Relaxed point defects in MgCd2Se2S (Cmc21)

Each is one defect in a periodic cell, named by the atoms that it adds and removes. Nearby atoms may have rearranged, and its site needn't be the most stable one. Unless it was free, the lattice is the bulk crystal's, which may come from another functional.

One S vacancy (Cd16Mg8S7Se16, charge +2), relaxed in r2SCAN:
47
Lattice="0 -7.3224 6.8714 0 -7.3224 -6.8714 12.7319 0 0" pbc="T T T"
S 6.365 -9.853 -4.443
Se 2.084 -9.688 -4.353
Se 4.344 -6.122 -4.397
Se 8.388 -6.124 -4.399
Se 10.648 -9.689 -4.35
Cd 4.364 -8.62 -3.496
Cd 8.367 -8.621 -3.498
Mg 6.366 -4.828 -3.488
Cd 2.576 -4.627 -3.312
Cd 10.154 -4.63 -3.307
Mg 0 -9.05 -3.177
S 6.366 -12.09 -0.99
S 6.366 -4.771 -1.045
S 0 -1.198 -1.021
Se 2.112 -12.201 -0.942
Se 10.624 -12.202 -0.936
Se 4.348 -8.575 -0.875
Se 8.384 -8.575 -0.877
S -0.001 -8.458 -0.884
Se 4.333 -1.286 -0.918
Se 8.4 -1.286 -0.921
Mg 0.002 -13.487 -0.835
Se 2.047 -4.943 -0.813
Se 10.682 -4.941 -0.809
Cd 4.356 -13.409 -0.194
Cd 8.377 -13.409 -0.196
Cd 2.106 -9.694 -0.112
Cd 10.625 -9.693 -0.108
Cd 4.38 -6.053 -0.112
Cd 8.35 -6.054 -0.112
Cd 2.081 -2.371 -0.132
Cd 10.651 -2.369 -0.13
Mg 6.366 -9.875 0.019
Mg 6.366 -2.558 -0.015
Mg 12.73 -6.211 0.069
S 6.368 -9.898 2.454
Se 2.08 -9.659 2.528
Se 10.657 -9.663 2.531
S 0 -6.19 2.542
Se 4.379 -6.044 2.524
Se 8.355 -6.044 2.524
Cd 2.139 -4.926 3.24
Cd 10.595 -4.926 3.245
Cd 4.39 -8.545 3.304
Cd 8.348 -8.545 3.302
Mg 0.001 -8.492 3.411
Mg 6.366 -4.734 3.447

One S vacancy (Cd16Mg8S7Se16, charge -2), relaxed in r2SCAN:
47
Lattice="0 -7.3224 6.8714 0 -7.3224 -6.8714 12.7319 0 0" pbc="T T T"
S 6.346 -9.871 -4.411
Se 1.892 -9.505 -4.383
Cd 1.456 -5.343 -4.423
Se 10.673 -9.664 -4.25
Se 4.279 -6 -4.297
Se 8.43 -5.991 -4.297
Cd 4.268 -8.543 -3.623
Cd 8.374 -8.51 -3.543
Cd 11.143 -5.668 -3.396
Mg 6.354 -4.779 -3.447
Mg 12.559 -8.129 -3.326
Se 2.186 -12.154 -1.078
Se 1.958 -4.923 -1.124
S 6.4 -12.084 -0.987
S 6.362 -4.772 -0.977
Se 4.346 -8.565 -0.931
S 0.014 -8.433 -0.882
Se 4.31 -1.258 -0.901
Se 8.403 -1.239 -0.873
Se 10.777 -12.259 -0.848
Se 8.453 -8.584 -0.847
Se 10.65 -4.844 -0.752
Cd 4.196 -5.983 -0.241
Cd 1.997 -2.451 -0.195
Cd 4.348 -13.363 -0.065
Cd 8.458 -13.343 -0.064
Cd 2.082 -9.684 -0.054
Cd 8.417 -6.029 -0.05
Mg 0.224 -13.423 0.006
Mg 6.379 -9.837 0.001
Cd 10.726 -9.732 0.042
Mg -0.001 -6.136 0.006
Mg 6.359 -2.529 -0.002
Cd 10.703 -2.321 -0.05
S 6.373 -9.839 2.457
S 0.027 -6.199 2.468
Se 4.313 -6.036 2.452
Se 2.04 -9.821 2.581
Se 8.434 -6.108 2.627
Se 10.756 -9.982 2.676
Cd 2.062 -4.768 3.163
Cd 8.533 -8.71 3.318
Cd 4.262 -8.592 3.283
Cd 10.719 -4.903 3.328
Mg 12.727 -8.488 3.407
Mg 6.359 -4.805 3.429
S 12.727 -8.351 5.89

One S vacancy (Cd16Mg8S7Se16, charge -1, atomic moments summing to 0.4 μB), relaxed in r2SCAN:
47
Lattice="0 -7.3224 6.8714 0 -7.3224 -6.8714 12.7319 0 0" pbc="T T T"
S 6.347 -9.877 -4.42
Se 1.932 -9.564 -4.369
Se 10.697 -9.641 -4.294
Se 4.237 -5.998 -4.298
Se 8.483 -6.006 -4.29
Cd 1.474 -5.266 -4.047
Cd 4.29 -8.544 -3.612
Cd 8.377 -8.541 -3.56
Cd 11.15 -5.364 -3.57
Mg 6.36 -4.795 -3.452
Mg 12.636 -8.195 -3.387
Se 1.975 -4.932 -1.127
Se 2.135 -12.177 -0.96
S 6.393 -12.115 -0.989
S 6.363 -4.79 -0.985
Se 4.336 -8.577 -0.925
Se 8.434 -8.599 -0.872
S 12.73 -8.393 -0.945
Se 10.683 -4.895 -0.865
Se 4.311 -1.273 -0.91
Se 8.411 -1.256 -0.886
S 0.001 -1.033 -0.944
Se 10.764 -12.251 -0.828
Cd 4.224 -6.005 -0.214
Cd 2.017 -2.449 -0.186
Cd 4.352 -13.387 -0.068
Cd 8.448 -13.368 -0.064
Cd 2.058 -9.654 -0.076
Cd 8.43 -6.043 -0.098
Cd 10.698 -2.376 -0.103
Mg 6.37 -9.865 -0.008
Cd 10.714 -9.703 -0.016
Mg 0.013 -6.131 0.023
Mg 6.363 -2.546 -0.013
Mg 0.16 -13.436 0.054
S 6.368 -9.86 2.447
S 0.017 -6.183 2.478
Se 4.291 -6.056 2.479
Se 10.75 -9.913 2.636
Se 1.999 -9.82 2.568
Se 8.451 -6.084 2.583
Cd 8.491 -8.676 3.308
Cd 4.261 -8.628 3.279
Cd 2.056 -4.813 3.262
Mg 12.727 -8.453 3.442
Cd 10.714 -4.88 3.351
Mg 6.359 -4.818 3.42

One Se vacancy (Cd16Mg8S8Se15, charge +2), relaxed in r2SCAN:
47
Lattice="0 -7.3224 6.8714 0 -7.3224 -6.8714 12.7319 0 0" pbc="T T T"
S 12.687 -6.236 -4.48
S 6.38 -9.871 -4.408
Se 2.042 -9.737 -4.276
Se 10.676 -9.716 -4.306
Se 4.355 -6.09 -4.335
Se 8.4 -6.061 -4.341
Cd 2.056 -4.937 -4.295
Cd 4.351 -8.624 -3.563
Cd 10.656 -4.906 -3.643
Cd 8.409 -8.578 -3.545
Mg 6.385 -4.759 -3.473
Mg 12.706 -8.449 -3.44
S 6.399 -12.109 -1.009
S 12.727 -8.474 -0.995
Se 10.769 -4.862 -0.968
S 6.402 -4.748 -1.017
S 12.678 -1.123 -0.979
Se 10.618 -12.253 -0.921
Se 4.309 -8.648 -0.905
Se 8.396 -8.544 -0.896
Se 4.364 -1.288 -0.912
Se 8.398 -1.286 -0.935
Se 2.052 -12.273 -0.828
Cd 4.409 -13.381 -0.153
Cd 10.628 -9.754 -0.161
Cd 8.496 -5.993 -0.197
Mg 12.626 -13.503 -0.068
Cd 8.39 -13.427 -0.116
Cd 2.023 -9.7 -0.078
Cd 10.625 -2.369 -0.055
Mg 6.401 -9.896 -0.016
Mg 6.403 -2.543 0.041
Cd 4.871 -6.344 0.078
Cd 2.063 -1.808 0.082
Mg 12.236 -6.49 0.207
S 6.37 -9.857 2.426
Se 10.685 -9.7 2.497
S 12.71 -6.211 2.519
Se 8.398 -6.063 2.462
Se 2.049 -9.684 2.587
Se 4.306 -6.045 2.585
Cd 4.361 -8.607 3.3
Cd 8.415 -8.583 3.282
Cd 10.617 -4.917 3.317
Cd 2.02 -4.952 3.36
Mg 6.405 -4.779 3.431
Mg 12.691 -8.474 3.457

One Se vacancy (Cd16Mg8S8Se15, charge -2), relaxed in r2SCAN:
47
Lattice="0 -7.3224 6.8714 0 -7.3224 -6.8714 12.7319 0 0" pbc="T T T"
Se 4.472 -6.099 -4.5
Se 8.496 -6.039 -4.366
Se 2.075 -9.68 -4.318
Se 10.756 -9.679 -4.284
S 0.181 -6.114 -4.283
Cd 4.339 -8.576 -3.555
Cd 8.42 -8.6 -3.599
Cd 10.783 -4.928 -3.549
Mg 6.41 -4.774 -3.497
Mg 0.108 -8.378 -3.358
Cd 2.353 -5.015 -3.012
S 6.351 -12.114 -1.102
S 6.326 -4.765 -1.051
Se 4.105 -1.455 -0.951
Se 2.104 -12.252 -0.888
Se 8.43 -8.614 -0.917
Se 4.345 -8.532 -0.885
S 0.106 -8.25 -0.885
Se 10.591 -4.929 -0.878
Se 8.375 -1.236 -0.893
S 12.709 -1.084 -0.929
Se 10.772 -12.189 -0.819
Cd 3.836 -5.775 -0.794
Cd 4.362 -13.585 -0.25
Cd 8.427 -13.312 -0.177
Mg 6.342 -9.881 -0.051
Cd 2.112 -9.718 -0.06
Cd 10.784 -9.599 -0.112
Cd 8.305 -6.061 -0.143
Mg 6.256 -2.51 -0.099
Cd 10.684 -2.367 -0.119
Cd 1.365 -3.364 -0.025
Mg 0.106 -13.529 0.108
Mg 0.079 -5.9 0.076
Se 4.251 -6.045 2.233
S 6.365 -9.838 2.406
S 6.387 -2.545 2.382
S 0.018 -6.225 2.527
Se 8.43 -6.03 2.541
Se 2.037 -9.866 2.616
Se 10.708 -9.69 2.562
Cd 8.405 -8.583 3.303
Cd 4.26 -8.513 3.288
Cd 2.11 -4.891 3.317
Mg 6.264 -4.819 3.295
Cd 10.732 -4.914 3.37
Mg 0.058 -8.466 3.514

One Se vacancy (Cd16Mg8S8Se15, charge +1, atomic moments summing to 0.3 μB), loosely relaxed in r2SCAN:
47
Lattice="0 -7.3224 6.8714 0 -7.3224 -6.8714 12.7319 0 0" pbc="T T T"
S 6.365 -9.866 -4.429
Se 2.03 -9.761 -4.351
S 12.712 -6.224 -4.409
Se 10.679 -9.716 -4.313
Se 4.358 -6.098 -4.309
Se 8.405 -6.051 -4.344
Cd 2.073 -4.93 -4.012
Cd 4.308 -8.655 -3.561
Cd 8.403 -8.587 -3.564
Cd 10.661 -4.893 -3.604
Mg 0.003 -8.468 -3.434
Mg 6.381 -4.752 -3.449
S 6.351 -12.087 -1.002
S 0.036 -8.41 -0.978
S 6.371 -4.764 -1.001
S 0.047 -1.189 -0.966
Se 10.694 -12.263 -0.893
Se 8.408 -8.566 -0.912
Se 4.276 -8.517 -0.898
Se 10.766 -4.88 -0.929
Se 4.305 -1.317 -0.902
Se 8.408 -1.26 -0.926
Se 2.052 -12.267 -0.797
Cd 10.67 -9.716 -0.163
Cd 8.468 -6.018 -0.174
Cd 4.362 -13.419 -0.133
Cd 8.398 -13.379 -0.131
Cd 2.049 -9.711 -0.087
Cd 4.356 -6.003 -0.099
Cd 2.075 -2.551 -0.145
Cd 10.671 -2.349 -0.091
Mg 12.711 -13.58 -0.01
Mg 6.35 -9.833 -0.029
Mg 6.378 -2.534 -0.004
Mg 12.59 -6.284 0.105
S 6.365 -9.855 2.418
Se 10.684 -9.695 2.501
S 0.011 -6.197 2.492
Se 4.281 -6.036 2.542
Se 8.403 -6.047 2.493
Se 2.048 -9.682 2.594
Cd 4.368 -8.575 3.314
Cd 8.411 -8.574 3.282
Cd 10.647 -4.932 3.323
Cd 2.033 -4.926 3.422
Mg 6.368 -4.782 3.414
Mg 12.694 -8.45 3.466

One Se vacancy (Cd16Mg8S8Se15, charge -1, atomic moments summing to 0.5 μB), relaxed in r2SCAN:
47
Lattice="0 -7.3224 6.8714 0 -7.3224 -6.8714 12.7319 0 0" pbc="T T T"
S 6.363 -9.855 -4.47
Se 2.041 -9.745 -4.416
Se 4.392 -6.085 -4.392
Se 8.476 -6.02 -4.362
Se 10.72 -9.68 -4.296
S 0.196 -6.132 -4.266
Cd 4.282 -8.617 -3.573
Cd 8.4 -8.573 -3.589
Cd 10.784 -4.933 -3.571
Mg 6.395 -4.765 -3.48
Mg 0.082 -8.418 -3.403
Cd 2.314 -4.974 -2.971
S 6.307 -12.104 -1.067
S 6.315 -4.77 -1.028
Se 2.075 -12.261 -0.889
Se 8.422 -8.605 -0.912
Se 4.274 -8.493 -0.902
S 0.09 -8.315 -0.925
Se 10.665 -4.904 -0.886
Se 4.123 -1.431 -0.927
S 0.052 -1.164 -0.937
Se 8.384 -1.231 -0.903
Se 10.777 -12.251 -0.836
Cd 3.864 -5.751 -0.602
Cd 1.829 -3.149 -0.253
Cd 4.314 -13.526 -0.164
Cd 8.406 -13.303 -0.175
Mg 6.307 -9.838 -0.058
Cd 10.756 -9.663 -0.128
Cd 8.346 -6.05 -0.142
Mg 6.29 -2.514 -0.073
Cd 10.688 -2.343 -0.118
Cd 2.087 -9.739 -0.044
Mg 0.048 -6.021 0.041
Mg 0.111 -13.582 0.121
Se 4.255 -6.04 2.249
S 6.343 -9.834 2.405
Se 10.702 -9.694 2.546
S 0.027 -6.208 2.477
Se 8.419 -6.024 2.539
Se 2.038 -9.856 2.634
Cd 8.4 -8.582 3.289
Cd 4.266 -8.524 3.279
Cd 2.104 -4.913 3.334
Mg 6.274 -4.802 3.324
Cd 10.718 -4.912 3.351
Mg 0.04 -8.457 3.486

One interstitial S atom (Cd16Mg8S9Se16, charge -2), loosely relaxed in r2SCAN:
49
Lattice="0 -7.3224 6.8714 0 -7.3224 -6.8714 12.7319 0 0" pbc="T T T"
S 6.355 -7.546 -5.429
S 12.717 -6.186 -4.454
Se 2.1 -9.66 -4.299
Se 10.609 -9.658 -4.295
Se 3.995 -5.828 -4.116
Se 8.717 -5.817 -4.122
Cd 4.554 -8.575 -3.76
Cd 8.155 -8.558 -3.765
Mg 6.354 -4.932 -3.574
Mg 12.72 -8.416 -3.474
Cd 1.809 -4.723 -3.427
Cd 10.9 -4.718 -3.424
S 6.349 -4.668 -1.068
S 6.345 -12.166 -0.967
Se 4.332 -8.562 -1.029
Se 8.365 -8.559 -1.03
S 12.717 -8.434 -1.021
Se 4.222 -1.351 -1.044
Se 8.481 -1.349 -1.045
S 12.714 -1.06 -0.966
Se 2.121 -12.291 -0.892
Se 10.577 -12.287 -0.891
Se 1.969 -4.913 -0.782
Se 10.726 -4.915 -0.781
Cd 2.076 -9.73 -0.243
Cd 10.621 -9.724 -0.247
Cd 4.361 -6.008 -0.243
Cd 8.332 -6.01 -0.236
Mg 6.35 -9.884 -0.137
Cd 2.011 -2.361 -0.083
Cd 10.688 -2.365 -0.079
Mg 12.713 -13.43 -0.034
Cd 4.408 -13.523 0.108
Cd 8.293 -13.515 0.102
Mg 12.713 -6.243 0.084
Mg 6.352 -2.388 0.163
S 6.351 -9.963 2.32
Se 1.901 -9.62 2.427
Se 10.806 -9.614 2.425
Se 4.253 -6.238 2.441
Se 8.448 -6.244 2.442
S 12.715 -6.07 2.518
S 6.359 -3.113 2.543
Cd 4.274 -8.775 3.208
Cd 8.432 -8.783 3.209
Cd 2.137 -4.892 3.32
Cd 10.56 -4.891 3.316
Mg 12.719 -8.293 3.462
Mg 6.35 -5.229 3.517

One interstitial S atom (Cd16Mg8S9Se16, charge -1, atomic moments summing to 0.7 μB), loosely relaxed in r2SCAN:
49
Lattice="0 -7.3224 6.8714 0 -7.3224 -6.8714 12.7319 0 0" pbc="T T T"
S 6.407 -7.214 -5.308
S 12.714 -6.249 -4.475
Se 2.069 -9.714 -4.307
Se 10.624 -9.717 -4.313
Se 3.934 -5.952 -4.175
Se 8.765 -5.941 -4.166
Cd 4.442 -8.593 -3.651
Cd 8.25 -8.614 -3.655
Mg 6.345 -5.071 -3.634
Mg 12.711 -8.47 -3.46
Cd 1.767 -4.781 -3.436
Cd 10.95 -4.766 -3.44
S 6.347 -4.656 -1.114
S 6.352 -12.116 -1.017
Se 4.325 -8.551 -0.957
Se 8.372 -8.558 -0.966
S 12.717 -8.442 -1.011
Se 4.259 -1.286 -0.972
Se 8.474 -1.297 -1.005
S 12.724 -1.096 -0.986
Se 2.081 -12.267 -0.914
Se 10.624 -12.268 -0.919
Se 1.991 -4.914 -0.808
Se 10.705 -4.923 -0.816
Cd 2.062 -9.722 -0.203
Cd 10.639 -9.721 -0.215
Cd 4.385 -5.984 -0.221
Cd 8.308 -5.989 -0.236
Mg 12.719 -13.475 -0.054
Mg 6.346 -9.873 -0.091
Cd 2.026 -2.368 -0.087
Cd 10.693 -2.375 -0.096
Cd 4.361 -13.416 0.014
Cd 8.355 -13.426 -0.008
Mg 12.715 -6.238 0.052
Mg 6.373 -2.309 0.136
S 6.344 -10.041 2.356
Se 8.407 -6.215 2.444
Se 1.955 -9.664 2.474
Se 10.745 -9.66 2.462
Se 4.272 -6.221 2.456
S 12.71 -6.137 2.486
S 6.331 -2.926 2.516
Cd 8.372 -8.76 3.228
Cd 4.324 -8.759 3.253
Cd 2.105 -4.94 3.296
Cd 10.578 -4.947 3.289
Mg 12.716 -8.358 3.441
Mg 6.336 -5.1 3.457

One interstitial Se atom (Cd16Mg8S8Se17, charge -2), loosely relaxed in r2SCAN:
49
Lattice="0 -7.3224 6.8714 0 -7.3224 -6.8714 12.7319 0 0" pbc="T T T"
Se 6.343 -7.482 -5.321
S 12.722 -6.182 -4.46
Se 2.089 -9.667 -4.304
Se 10.633 -9.668 -4.302
Se 3.908 -5.794 -4.115
Se 8.796 -5.807 -4.123
Cd 4.513 -8.617 -3.712
Cd 8.206 -8.613 -3.72
Mg 6.351 -5.045 -3.648
Mg 12.725 -8.402 -3.474
Cd 1.763 -4.671 -3.408
Cd 10.941 -4.676 -3.421
S 6.351 -4.703 -1.117
S 6.345 -12.184 -0.973
Se 4.33 -8.576 -1.007
Se 8.363 -8.572 -1.011
S 12.713 -8.41 -1.024
Se 4.245 -1.33 -1.035
Se 8.458 -1.33 -1.033
S 12.714 -1.054 -0.962
Se 2.092 -12.264 -0.922
Se 10.604 -12.262 -0.915
Se 1.971 -4.897 -0.769
Se 10.722 -4.898 -0.779
Cd 4.361 -6.01 -0.251
Cd 2.057 -9.713 -0.232
Cd 10.631 -9.707 -0.237
Cd 8.336 -6.01 -0.243
Mg 6.348 -9.909 -0.13
Cd 2.029 -2.341 -0.09
Cd 10.673 -2.346 -0.088
Mg 12.714 -13.427 -0.031
Cd 4.331 -13.463 0.105
Cd 8.359 -13.463 0.097
Mg 12.71 -6.222 0.083
Mg 6.352 -2.458 0.143
S 6.352 -10.02 2.322
Se 1.89 -9.582 2.43
Se 10.811 -9.581 2.429
Se 4.258 -6.271 2.432
Se 8.451 -6.279 2.434
S 12.716 -6.055 2.512
S 6.373 -3.155 2.521
Cd 4.289 -8.816 3.217
Cd 8.414 -8.822 3.218
Cd 2.154 -4.901 3.286
Cd 10.549 -4.901 3.291
Mg 12.715 -8.264 3.47
Mg 6.354 -5.26 3.509

One interstitial Se atom (Cd16Mg8S8Se17, charge -1, atomic moments summing to 0.7 μB), loosely relaxed in r2SCAN:
49
Lattice="0 -7.3224 6.8714 0 -7.3224 -6.8714 12.7319 0 0" pbc="T T T"
Se 6.334 -7.265 -5.231
S 12.72 -6.241 -4.484
Se 2.073 -9.697 -4.323
Se 10.634 -9.699 -4.317
Se 3.915 -5.9 -4.181
Se 8.793 -5.909 -4.167
Cd 4.456 -8.645 -3.644
Cd 8.251 -8.639 -3.645
Mg 6.354 -5.024 -3.613
Mg 12.719 -8.453 -3.463
Cd 1.743 -4.753 -3.439
Cd 10.961 -4.755 -3.439
S 6.349 -4.692 -1.108
S 6.353 -12.146 -0.995
Se 4.332 -8.569 -0.965
Se 8.371 -8.57 -0.966
S 12.716 -8.422 -1.017
Se 4.259 -1.291 -0.984
Se 8.438 -1.288 -0.973
S 12.714 -1.085 -0.99
Se 2.055 -12.245 -0.944
Se 10.641 -12.245 -0.936
Se 1.995 -4.907 -0.813
Se 10.706 -4.904 -0.811
Cd 2.054 -9.706 -0.207
Cd 10.647 -9.704 -0.204
Cd 4.371 -6.008 -0.222
Cd 8.331 -6.007 -0.227
Mg 12.715 -13.469 -0.056
Mg 6.352 -9.893 -0.088
Cd 2.024 -2.356 -0.106
Cd 10.675 -2.356 -0.099
Cd 4.295 -13.395 -0.015
Cd 8.403 -13.394 0.006
Mg 12.714 -6.219 0.047
Mg 6.346 -2.42 0.119
S 6.353 -10.02 2.362
Se 8.437 -6.239 2.448
Se 1.941 -9.645 2.462
Se 10.76 -9.645 2.467
Se 4.271 -6.234 2.453
S 12.717 -6.119 2.477
S 6.36 -3.019 2.513
Cd 4.311 -8.769 3.249
Cd 8.392 -8.769 3.258
Cd 2.114 -4.923 3.265
Cd 10.588 -4.926 3.272
Mg 12.716 -8.333 3.441
Mg 6.357 -5.166 3.477

S in place of one Mg atom (Cd16Mg7S9Se16, charge +2), loosely relaxed in r2SCAN:
48
Lattice="0 -7.3224 6.8714 0 -7.3224 -6.8714 12.7319 0 0" pbc="T T T"
S 12.709 -6.038 -4.688
S 6.359 -9.869 -4.423
Se 2.061 -9.724 -4.323
Se 10.656 -9.735 -4.303
Se 4.332 -6.088 -4.339
Se 8.384 -6.09 -4.322
Mg 12.726 -8.486 -3.565
Cd 2.216 -4.796 -3.56
Cd 4.341 -8.617 -3.528
Cd 8.375 -8.622 -3.521
Cd 10.509 -4.803 -3.548
Mg 6.354 -4.788 -3.401
S 12.73 -8.372 -1.113
S 6.362 -12.135 -0.978
S 6.36 -4.825 -0.958
Se 4.33 -8.63 -0.88
Se 8.402 -8.645 -0.873
Se 2.042 -4.975 -0.944
Se 10.672 -4.982 -0.932
Se 4.308 -1.305 -0.912
Se 8.404 -1.314 -0.912
S 12.71 -1.28 -0.948
Se 1.956 -12.198 -0.831
Se 10.79 -12.234 -0.786
Cd 4.358 -13.463 -0.104
Cd 8.324 -13.49 -0.076
Cd 2.005 -9.557 -0.112
Cd 10.733 -9.546 -0.094
Cd 4.316 -6.083 -0.102
Cd 8.399 -6.093 -0.102
Cd 2.085 -2.464 -0.108
Cd 10.622 -2.475 -0.091
Mg 6.359 -9.913 0.042
Mg 12.726 -6.189 -0.018
Mg 6.352 -2.577 0.002
S 12.708 -13.42 0.057
S 12.728 -6.233 2.444
S 6.357 -9.884 2.476
Se 2.03 -9.654 2.52
Se 10.684 -9.657 2.532
Se 4.299 -6.039 2.573
Se 8.422 -6.039 2.576
Cd 4.338 -8.577 3.305
Cd 8.374 -8.577 3.303
Cd 10.713 -4.956 3.265
Cd 2.01 -4.943 3.259
Mg 6.36 -4.769 3.438
Mg 12.724 -8.448 3.483

S in place of one Mg atom (Cd16Mg7S9Se16, charge -2), loosely relaxed in r2SCAN:
48
Lattice="0 -7.3224 6.8714 0 -7.3224 -6.8714 12.7319 0 0" pbc="T T T"
S 0 -7.059 -5.662
S 6.365 -9.831 -4.467
Se 4.33 -6.031 -4.395
Se 8.404 -6.031 -4.396
Se 2.1 -9.809 -4.321
Se 10.63 -9.811 -4.318
S 0.001 -5.951 -3.867
Cd 4.301 -8.563 -3.602
Cd 8.429 -8.564 -3.603
Mg 12.73 -8.445 -3.641
Mg 6.368 -4.788 -3.481
Cd 2.193 -4.735 -3.503
Cd 10.543 -4.733 -3.512
S 0 -1.358 -1.248
S 12.73 -8.472 -1.112
S 6.361 -12.081 -1.006
S 6.363 -4.753 -1.025
Se 1.898 -12.34 -0.894
Se 10.826 -12.34 -0.886
Se 4.343 -8.564 -0.939
Se 8.385 -8.562 -0.94
Se 2.096 -4.887 -0.851
Se 10.633 -4.875 -0.856
Se 4.318 -1.232 -0.906
Se 8.408 -1.229 -0.911
Cd 2.045 -9.82 -0.338
Cd 10.684 -9.818 -0.344
Cd 4.206 -13.276 -0.228
Cd 8.515 -13.274 -0.231
Mg 12.724 -6.225 -0.141
Cd 4.33 -6.046 -0.122
Cd 8.404 -6.041 -0.127
Cd 1.983 -2.288 -0.097
Cd 10.744 -2.272 -0.094
Mg 6.365 -9.848 -0.034
Mg 6.364 -2.502 -0.049
S 0 -6.204 2.324
S 6.369 -9.861 2.424
Se 2.114 -9.628 2.362
Se 10.62 -9.625 2.358
Se 4.358 -6.037 2.532
Se 8.376 -6.032 2.528
Cd 4.332 -8.563 3.309
Cd 8.407 -8.558 3.304
Mg 0.001 -8.464 3.267
Cd 2.032 -4.999 3.385
Cd 10.704 -5.003 3.391
Mg 6.366 -4.731 3.423

S in place of one Mg atom (Cd16Mg7S9Se16, charge -1, atomic moments summing to 0.6 μB), loosely relaxed in r2SCAN:
48
Lattice="0 -7.3224 6.8714 0 -7.3224 -6.8714 12.7319 0 0" pbc="T T T"
S 12.627 -6.999 -5.725
S 6.395 -9.834 -4.468
Se 10.722 -9.681 -4.374
Se 4.352 -6.062 -4.405
Se 8.399 -6.023 -4.421
Se 2.11 -9.79 -4.339
S 12.701 -5.937 -3.956
Cd 4.339 -8.587 -3.586
Cd 8.45 -8.55 -3.617
Mg 0.093 -8.448 -3.521
Cd 2.268 -4.762 -3.495
Mg 6.369 -4.775 -3.487
Cd 10.473 -4.696 -3.492
S 0.02 -1.288 -1.187
S 0.018 -8.466 -1.054
Se 10.798 -12.288 -0.951
S 6.353 -12.099 -1.014
Se 8.382 -8.57 -0.959
S 6.345 -4.772 -1.031
Se 4.316 -8.607 -0.927
Se 2.085 -4.933 -0.873
Se 10.639 -4.918 -0.862
Se 4.323 -1.263 -0.914
Se 8.409 -1.238 -0.922
Se 1.875 -12.401 -0.829
Cd 8.515 -13.282 -0.254
Cd 2.038 -9.86 -0.269
Cd 10.668 -9.792 -0.31
Cd 4.232 -13.32 -0.235
Cd 10.728 -2.329 -0.18
Mg -0.001 -6.227 -0.086
Cd 4.333 -6.083 -0.113
Cd 8.372 -6.061 -0.138
Cd 2.01 -2.359 -0.144
Mg 6.366 -9.865 -0.042
Mg 6.372 -2.523 -0.05
S 6.367 -9.848 2.417
Se 2.083 -9.658 2.414
Se 10.63 -9.606 2.384
S 12.725 -6.181 2.358
Se 4.323 -6.025 2.544
Se 8.392 -6.001 2.511
Cd 4.332 -8.561 3.301
Cd 8.393 -8.528 3.294
Mg 12.723 -8.436 3.31
Cd 10.698 -4.908 3.326
Cd 2.007 -4.986 3.418
Mg 6.363 -4.737 3.415

S in place of one Cd atom (Cd15Mg8S9Se16, charge +2), loosely relaxed in r2SCAN:
48
Lattice="0 -7.3224 6.8714 0 -7.3224 -6.8714 12.7319 0 0" pbc="T T T"
Se 2.002 -9.762 -4.392
S 6.303 -9.812 -4.379
Se 10.673 -9.766 -4.356
S 12.619 -6.265 -4.414
Se 8.286 -6.097 -4.382
Se 4.226 -5.894 -4.201
Cd 8.424 -8.618 -3.56
Cd 10.586 -4.989 -3.613
Cd 4.223 -8.666 -3.504
Mg 12.685 -8.488 -3.453
S 2.207 -4.799 -3.482
Mg 6.458 -4.664 -3.363
Se 2.186 -4.831 -1.157
Se 10.666 -12.269 -0.96
S 6.336 -12.09 -0.986
S 0.032 -8.5 -0.991
Se 10.699 -4.924 -0.951
S 12.701 -1.13 -1.028
Se 1.968 -12.318 -0.881
Se 4.281 -8.609 -0.856
Se 8.413 -8.577 -0.915
S 6.413 -4.739 -0.945
Se 8.412 -1.272 -0.926
Se 4.367 -1.195 -0.809
Cd 8.403 -13.385 -0.174
Cd 4.286 -13.279 -0.153
Cd 2.032 -9.81 -0.193
Cd 10.66 -9.751 -0.17
Cd 2.047 -2.211 -0.152
Mg 12.667 -6.257 -0.109
Cd 4.48 -6.102 -0.125
Cd 8.464 -6.065 -0.109
Cd 10.657 -2.409 -0.13
Mg 12.621 -13.563 0.03
Mg 6.397 -9.854 -0.019
Mg 6.412 -2.511 0.058
S 0.058 -6.287 2.341
S 6.408 -9.825 2.433
Se 10.692 -9.774 2.486
Se 4.262 -6.044 2.506
Se 8.384 -6.033 2.535
Se 2.229 -9.911 2.677
Cd 8.479 -8.561 3.291
Cd 1.988 -4.954 3.339
Cd 10.71 -4.988 3.252
Cd 4.541 -8.486 3.432
Mg 12.65 -8.486 3.424
Mg 6.34 -4.757 3.426

Se in place of one Mg atom (Cd16Mg7S8Se17, charge -2), loosely relaxed in r2SCAN:
48
Lattice="0 -7.3224 6.8714 0 -7.3224 -6.8714 12.7319 0 0" pbc="T T T"
S 6.346 -9.818 -4.409
S 12.712 -6.082 -4.384
Se 10.646 -9.655 -4.251
Se 2.003 -9.639 -4.324
Se 4.29 -5.979 -4.337
Se 8.422 -5.956 -4.333
Cd 4.277 -8.516 -3.579
Cd 8.378 -8.479 -3.56
Mg 12.705 -8.271 -3.451
Cd 1.953 -4.867 -3.506
Cd 10.758 -4.794 -3.547
Mg 6.354 -4.753 -3.448
S 12.501 -2.238 -1.295
S 6.384 -12.084 -0.974
S 12.694 -8.388 -0.997
S 6.37 -4.764 -0.988
Se 2.068 -12.185 -0.948
Se 4.301 -8.597 -0.911
Se 8.339 -8.615 -0.904
Se 10.543 -5.043 -0.885
Se 4.453 -1.224 -0.901
Se 8.356 -1.177 -0.88
Se 10.829 -12.267 -0.829
Se 2.136 -4.88 -0.845
Cd 4.28 -13.316 -0.155
Cd 10.648 -9.764 -0.183
Cd 8.534 -13.228 -0.141
Cd 1.974 -9.699 -0.14
Mg 0 -6.113 -0.086
Cd 4.332 -6.072 -0.129
Cd 8.328 -6.131 -0.063
Cd 2.122 -2.22 -0.094
Mg 6.32 -9.867 0.006
Mg 6.399 -2.534 0.015
Cd 10.422 -2.513 0.015
S 12.698 -6.087 2.351
S 6.361 -9.823 2.456
Se 2.059 -9.646 2.507
Se 10.689 -9.583 2.468
Se 4.333 -6.006 2.537
Se 8.397 -6.001 2.586
Cd 8.433 -8.565 3.322
Cd 4.298 -8.544 3.322
Cd 2.019 -4.883 3.3
Cd 10.693 -4.882 3.448
Mg 0.064 -8.287 3.474
Mg 6.355 -4.733 3.46
Se 0.73 -7.357 5.85
